Relaxed structures from a DFT study of CF2C(O)CC(CF3)O adsorbed on Cu(111)

They can include metastable forms and reference structures, such as a clean host or a free molecule. Learned potentials proposed many of the starting structures, and made any amorphous part.

A slab (C5Cu100F5O2), relaxed in rev-vdW-DF2 with the first 50 atoms held:
112
Lattice="12.7551 0 0 -6.3776 11.0463 0 0 0 25" pbc="T T F"
Cu 1.275 0.736 6
Cu 3.826 0.736 6
Cu 6.378 0.736 6
Cu 8.929 0.736 6
Cu 11.48 0.736 6
Cu 0 2.946 6
Cu 2.551 2.946 6
Cu 5.102 2.946 6
Cu 7.653 2.946 6
Cu 10.204 2.946 6
Cu -1.276 5.155 6
Cu 1.275 5.155 6
Cu 3.826 5.155 6
Cu 6.378 5.155 6
Cu 8.929 5.155 6
Cu -2.551 7.364 6
Cu 0 7.364 6
Cu 2.551 7.364 6
Cu 5.102 7.364 6
Cu 7.653 7.364 6
Cu -3.827 9.573 6
Cu -1.276 9.573 6
Cu 1.275 9.573 6
Cu 3.826 9.573 6
Cu 6.378 9.573 6
Cu 0 0 8.083
Cu 2.551 0 8.083
Cu 5.102 0 8.083
Cu 7.653 0 8.083
Cu 10.204 0 8.083
Cu -1.276 2.209 8.083
Cu 1.276 2.209 8.083
Cu 3.826 2.209 8.083
Cu 6.378 2.209 8.083
Cu 8.929 2.209 8.083
Cu -2.551 4.418 8.083
Cu 0 4.418 8.083
Cu 2.551 4.418 8.083
Cu 5.102 4.418 8.083
Cu 7.653 4.418 8.083
Cu -3.827 6.628 8.083
Cu -1.276 6.628 8.083
Cu 1.275 6.628 8.083
Cu 3.826 6.628 8.083
Cu 6.378 6.628 8.083
Cu -5.102 8.837 8.083
Cu -2.551 8.837 8.083
Cu 0 8.837 8.083
Cu 2.551 8.837 8.083
Cu 5.102 8.837 8.083
Cu 2.549 1.475 10.141
Cu 5.098 1.478 10.142
Cu 3.825 3.693 10.141
Cu 6.369 3.69 10.138
Cu 8.921 3.683 10.133
Cu 2.553 5.897 10.135
Cu 5.102 5.904 10.144
Cu 7.647 5.899 10.145
Cu -3.832 8.094 10.145
Cu -1.282 8.095 10.147
Cu 1.273 8.093 10.136
Cu 3.827 8.113 10.139
Cu 6.369 8.111 10.146
Cu -5.108 10.307 10.143
Cu -2.557 10.306 10.149
Cu -0.008 10.308 10.149
Cu -0.01 1.48 10.165
Cu 7.661 1.464 10.175
Cu 10.19 1.462 10.165
Cu -1.258 3.675 10.198
Cu 1.265 3.679 10.157
Cu -2.537 5.869 10.182
Cu -0.022 5.875 10.178
Cu 2.542 10.322 10.168
Cu 5.096 10.348 10.187
Cu 1.321 0.683 12.188
Cu 3.83 0.724 12.212
Cu 6.325 0.726 12.2
Cu 2.615 2.947 12.195
Cu 10.079 2.948 12.159
Cu 5.093 2.953 12.21
Cu 7.582 2.965 12.191
Cu 1.319 5.195 12.177
Cu 3.84 5.172 12.205
Cu 6.357 5.173 12.215
Cu 8.879 5.173 12.2
Cu -2.572 7.377 12.206
Cu -0.008 7.374 12.2
Cu 2.554 7.375 12.202
Cu 5.097 7.377 12.212
Cu 7.633 7.378 12.212
Cu 1.236 9.53 12.19
Cu -3.832 9.557 12.213
Cu -1.295 9.563 12.213
Cu 3.826 9.555 12.197
Cu 6.362 9.591 12.213
Cu 8.839 0.668 12.286
Cu 11.472 0.801 12.306
Cu 0.176 2.908 12.279
Cu -1.292 5.188 12.324
C 10.918 2.195 13.81
C -0.866 3.216 14.236
O -1.126 4.483 14.193
O 9.08 0.739 14.254
C 0.509 2.815 14.438
C 10.043 1.491 14.643
F 0.779 1.583 14.925
F 1.351 3.699 14.999
C 10.161 1.539 16.178
F 11.1 2.412 16.613
F 10.491 0.316 16.653
F 8.984 1.899 16.732

A slab (C5Cu100F5O2), relaxed in rev-vdW-DF2 with the first 50 atoms held:
112
Lattice="12.7551 0 0 -6.3776 11.0463 0 0 0 25" pbc="T T F"
Cu 1.275 0.736 6
Cu 3.826 0.736 6
Cu 6.378 0.736 6
Cu 8.929 0.736 6
Cu 11.48 0.736 6
Cu 0 2.946 6
Cu 2.551 2.946 6
Cu 5.102 2.946 6
Cu 7.653 2.946 6
Cu 10.204 2.946 6
Cu -1.276 5.155 6
Cu 1.275 5.155 6
Cu 3.826 5.155 6
Cu 6.378 5.155 6
Cu 8.929 5.155 6
Cu -2.551 7.364 6
Cu 0 7.364 6
Cu 2.551 7.364 6
Cu 5.102 7.364 6
Cu 7.653 7.364 6
Cu -3.827 9.573 6
Cu -1.276 9.573 6
Cu 1.275 9.573 6
Cu 3.826 9.573 6
Cu 6.378 9.573 6
Cu 0 0 8.083
Cu 2.551 0 8.083
Cu 5.102 0 8.083
Cu 7.653 0 8.083
Cu 10.204 0 8.083
Cu -1.276 2.209 8.083
Cu 1.276 2.209 8.083
Cu 3.826 2.209 8.083
Cu 6.378 2.209 8.083
Cu 8.929 2.209 8.083
Cu -2.551 4.418 8.083
Cu 0 4.418 8.083
Cu 2.551 4.418 8.083
Cu 5.102 4.418 8.083
Cu 7.653 4.418 8.083
Cu -3.827 6.628 8.083
Cu -1.276 6.628 8.083
Cu 1.275 6.628 8.083
Cu 3.826 6.628 8.083
Cu 6.378 6.628 8.083
Cu -5.102 8.837 8.083
Cu -2.551 8.837 8.083
Cu 0 8.837 8.083
Cu 2.551 8.837 8.083
Cu 5.102 8.837 8.083
Cu 2.548 1.47 10.14
Cu 5.105 1.467 10.15
Cu 1.283 3.68 10.136
Cu 3.837 3.67 10.143
Cu -2.549 5.904 10.143
Cu 0.012 5.898 10.136
Cu 2.558 5.876 10.138
Cu 5.101 5.876 10.13
Cu 7.637 5.906 10.138
Cu -3.836 8.111 10.15
Cu -1.278 8.106 10.15
Cu 1.276 8.095 10.138
Cu 3.822 8.097 10.137
Cu -2.565 10.312 10.149
Cu -0.004 10.308 10.141
Cu -0.015 1.479 10.158
Cu 7.679 1.461 10.207
Cu 10.184 1.493 10.162
Cu -1.282 3.695 10.156
Cu 6.403 3.66 10.177
Cu 8.919 3.69 10.161
Cu 6.356 8.129 10.173
Cu -5.138 10.308 10.187
Cu 2.559 10.302 10.164
Cu 5.086 10.335 10.193
Cu 3.817 0.741 12.212
Cu 6.363 0.708 12.207
Cu 1.274 0.775 12.204
Cu 11.472 0.917 12.239
Cu 5.106 2.931 12.215
Cu 0.042 3.012 12.204
Cu 2.563 2.95 12.208
Cu 10.246 3.118 12.21
Cu 3.823 5.123 12.209
Cu 6.38 5.148 12.207
Cu -1.255 5.234 12.195
Cu 1.279 5.161 12.206
Cu 8.912 5.262 12.168
Cu 2.515 7.308 12.187
Cu 5.095 7.268 12.172
Cu -2.564 7.408 12.215
Cu -0.015 7.374 12.209
Cu 7.633 7.396 12.21
Cu 3.78 9.431 12.211
Cu 1.222 9.529 12.194
Cu -3.853 9.597 12.222
Cu -1.306 9.58 12.213
Cu 8.94 0.584 12.281
Cu 7.645 2.953 12.289
Cu 6.357 9.615 12.318
C 10.326 0.71 13.886
O 9.101 2.774 13.853
O 4.925 9.544 13.856
C 9.348 1.576 14.37
C 4.608 10.657 14.557
F 7.129 1.51 15.216
C 8.427 1.279 15.56
C 5.086 10.749 15.833
F 8.5 0.001 15.988
F 5.824 9.818 16.404
F 11.269 0.736 16.635
F 8.71 2.089 16.605

A slab (C5Cu100F5O2), relaxed in rev-vdW-DF2 with the first 50 atoms held:
112
Lattice="12.7551 0 0 -6.3776 11.0463 0 0 0 25" pbc="T T F"
Cu 1.275 0.736 6
Cu 3.826 0.736 6
Cu 6.378 0.736 6
Cu 8.929 0.736 6
Cu 11.48 0.736 6
Cu 0 2.946 6
Cu 2.551 2.946 6
Cu 5.102 2.946 6
Cu 7.653 2.946 6
Cu 10.204 2.946 6
Cu -1.276 5.155 6
Cu 1.275 5.155 6
Cu 3.826 5.155 6
Cu 6.378 5.155 6
Cu 8.929 5.155 6
Cu -2.551 7.364 6
Cu 0 7.364 6
Cu 2.551 7.364 6
Cu 5.102 7.364 6
Cu 7.653 7.364 6
Cu -3.827 9.573 6
Cu -1.276 9.573 6
Cu 1.275 9.573 6
Cu 3.826 9.573 6
Cu 6.378 9.573 6
Cu 0 0 8.083
Cu 2.551 0 8.083
Cu 5.102 0 8.083
Cu 7.653 0 8.083
Cu 10.204 0 8.083
Cu -1.276 2.209 8.083
Cu 1.276 2.209 8.083
Cu 3.826 2.209 8.083
Cu 6.378 2.209 8.083
Cu 8.929 2.209 8.083
Cu -2.551 4.418 8.083
Cu 0 4.418 8.083
Cu 2.551 4.418 8.083
Cu 5.102 4.418 8.083
Cu 7.653 4.418 8.083
Cu -3.827 6.628 8.083
Cu -1.276 6.628 8.083
Cu 1.275 6.628 8.083
Cu 3.826 6.628 8.083
Cu 6.378 6.628 8.083
Cu -5.102 8.837 8.083
Cu -2.551 8.837 8.083
Cu 0 8.837 8.083
Cu 2.551 8.837 8.083
Cu 5.102 8.837 8.083
Cu 5.101 1.48 10.143
Cu 7.654 1.477 10.146
Cu 1.262 3.683 10.145
Cu 3.822 3.69 10.135
Cu 6.363 3.697 10.137
Cu 8.916 3.69 10.138
Cu 2.547 5.901 10.14
Cu 5.094 5.907 10.146
Cu 7.643 5.9 10.142
Cu -3.827 8.091 10.144
Cu 1.271 8.095 10.146
Cu 3.827 8.112 10.144
Cu 6.372 8.114 10.142
Cu -2.549 10.307 10.149
Cu 0 10.309 10.147
Cu 2.553 10.311 10.147
Cu 0.009 1.457 10.177
Cu 2.538 1.464 10.172
Cu 10.215 1.478 10.168
Cu -1.292 3.683 10.174
Cu -2.539 5.874 10.18
Cu -0.021 5.876 10.178
Cu -1.276 8.092 10.152
Cu -5.1 10.321 10.174
Cu 5.101 10.343 10.187
Cu 3.875 0.725 12.198
Cu 6.372 0.726 12.21
Cu 8.893 0.705 12.197
Cu 0.062 2.95 12.17
Cu 2.593 2.967 12.182
Cu 5.085 2.956 12.209
Cu 7.561 2.953 12.186
Cu 10.036 2.955 12.167
Cu 1.308 5.174 12.191
Cu 3.829 5.174 12.209
Cu 6.35 5.174 12.21
Cu 8.873 5.2 12.196
Cu -2.547 7.363 12.214
Cu 0.009 7.378 12.209
Cu 2.556 7.379 12.205
Cu 5.092 7.377 12.213
Cu 7.636 7.375 12.21
Cu -3.794 9.53 12.196
Cu -1.263 9.563 12.213
Cu 1.275 9.566 12.21
Cu 3.827 9.589 12.213
Cu 6.369 9.554 12.204
Cu 1.362 0.673 12.29
Cu 11.482 0.775 12.337
Cu -1.268 5.172 12.369
C -0.69 2.108 13.844
O 9.829 2.915 14.219
C -1.672 3.122 14.238
O 1.246 0.788 14.278
C -1.224 4.568 14.355
C 0.289 1.541 14.666
F 0.03 4.719 14.894
F -2.071 5.316 15.111
C 0.269 1.738 16.196
F 1.4 2.356 16.601
F -0.782 2.483 16.615
F 0.197 0.543 16.821

A slab (C5Cu100F5O2), relaxed in rev-vdW-DF2 with the first 50 atoms held:
112
Lattice="12.7551 0 0 -6.3776 11.0463 0 0 0 25" pbc="T T F"
Cu 1.275 0.736 6
Cu 3.826 0.736 6
Cu 6.378 0.736 6
Cu 8.929 0.736 6
Cu 11.48 0.736 6
Cu 0 2.946 6
Cu 2.551 2.946 6
Cu 5.102 2.946 6
Cu 7.653 2.946 6
Cu 10.204 2.946 6
Cu -1.276 5.155 6
Cu 1.275 5.155 6
Cu 3.826 5.155 6
Cu 6.378 5.155 6
Cu 8.929 5.155 6
Cu -2.551 7.364 6
Cu 0 7.364 6
Cu 2.551 7.364 6
Cu 5.102 7.364 6
Cu 7.653 7.364 6
Cu -3.827 9.573 6
Cu -1.276 9.573 6
Cu 1.275 9.573 6
Cu 3.826 9.573 6
Cu 6.378 9.573 6
Cu 0 0 8.083
Cu 2.551 0 8.083
Cu 5.102 0 8.083
Cu 7.653 0 8.083
Cu 10.204 0 8.083
Cu -1.276 2.209 8.083
Cu 1.276 2.209 8.083
Cu 3.826 2.209 8.083
Cu 6.378 2.209 8.083
Cu 8.929 2.209 8.083
Cu -2.551 4.418 8.083
Cu 0 4.418 8.083
Cu 2.551 4.418 8.083
Cu 5.102 4.418 8.083
Cu 7.653 4.418 8.083
Cu -3.827 6.628 8.083
Cu -1.276 6.628 8.083
Cu 1.275 6.628 8.083
Cu 3.826 6.628 8.083
Cu 6.378 6.628 8.083
Cu -5.102 8.837 8.083
Cu -2.551 8.837 8.083
Cu 0 8.837 8.083
Cu 2.551 8.837 8.083
Cu 5.102 8.837 8.083
Cu -0.004 1.475 10.136
Cu 5.091 1.476 10.15
Cu 6.363 3.688 10.14
Cu 5.103 5.896 10.137
Cu 7.659 5.89 10.144
Cu -3.826 8.095 10.148
Cu -1.284 8.103 10.142
Cu 1.274 8.104 10.139
Cu 3.833 8.101 10.139
Cu 6.385 8.098 10.144
Cu -5.102 10.308 10.14
Cu -2.563 10.316 10.145
Cu -0.008 10.313 10.148
Cu 2.551 10.309 10.139
Cu 5.104 10.307 10.132
Cu 2.537 1.503 10.183
Cu 7.645 1.473 10.15
Cu 10.196 1.489 10.174
Cu -1.297 3.683 10.166
Cu 1.27 3.705 10.202
Cu 3.795 3.678 10.182
Cu 8.931 3.676 10.171
Cu -2.524 5.874 10.186
Cu 0.003 5.888 10.165
Cu 2.541 5.889 10.156
Cu 1.258 0.695 12.195
Cu 3.82 0.722 12.209
Cu 6.353 0.736 12.215
Cu 8.888 0.707 12.199
Cu 11.454 0.676 12.186
Cu -0.076 2.848 12.164
Cu 5.096 2.944 12.209
Cu 7.59 2.942 12.193
Cu 3.877 5.186 12.181
Cu 6.382 5.165 12.207
Cu 8.91 5.176 12.203
Cu -2.55 7.358 12.213
Cu -0.03 7.446 12.184
Cu 2.58 7.435 12.191
Cu 5.118 7.379 12.205
Cu 7.655 7.367 12.217
Cu -3.832 9.562 12.211
Cu -1.297 9.591 12.21
Cu 1.263 9.595 12.206
Cu 3.823 9.577 12.203
Cu 6.375 9.559 12.208
Cu 2.555 2.92 12.328
Cu 10.095 2.911 12.288
Cu -1.219 5.143 12.301
Cu 1.332 5.344 12.284
C -0.295 3.957 13.803
O 2.037 3.418 14.194
C 1.076 4.285 14.237
O 10.259 3.153 14.252
C 1.428 5.673 14.438
C -1.363 3.61 14.639
F 0.498 6.529 14.922
F 2.613 5.953 15.007
C -1.288 3.779 16.169
F -0.035 4.033 16.614
F -2.074 4.816 16.55
F 11.029 2.671 16.797
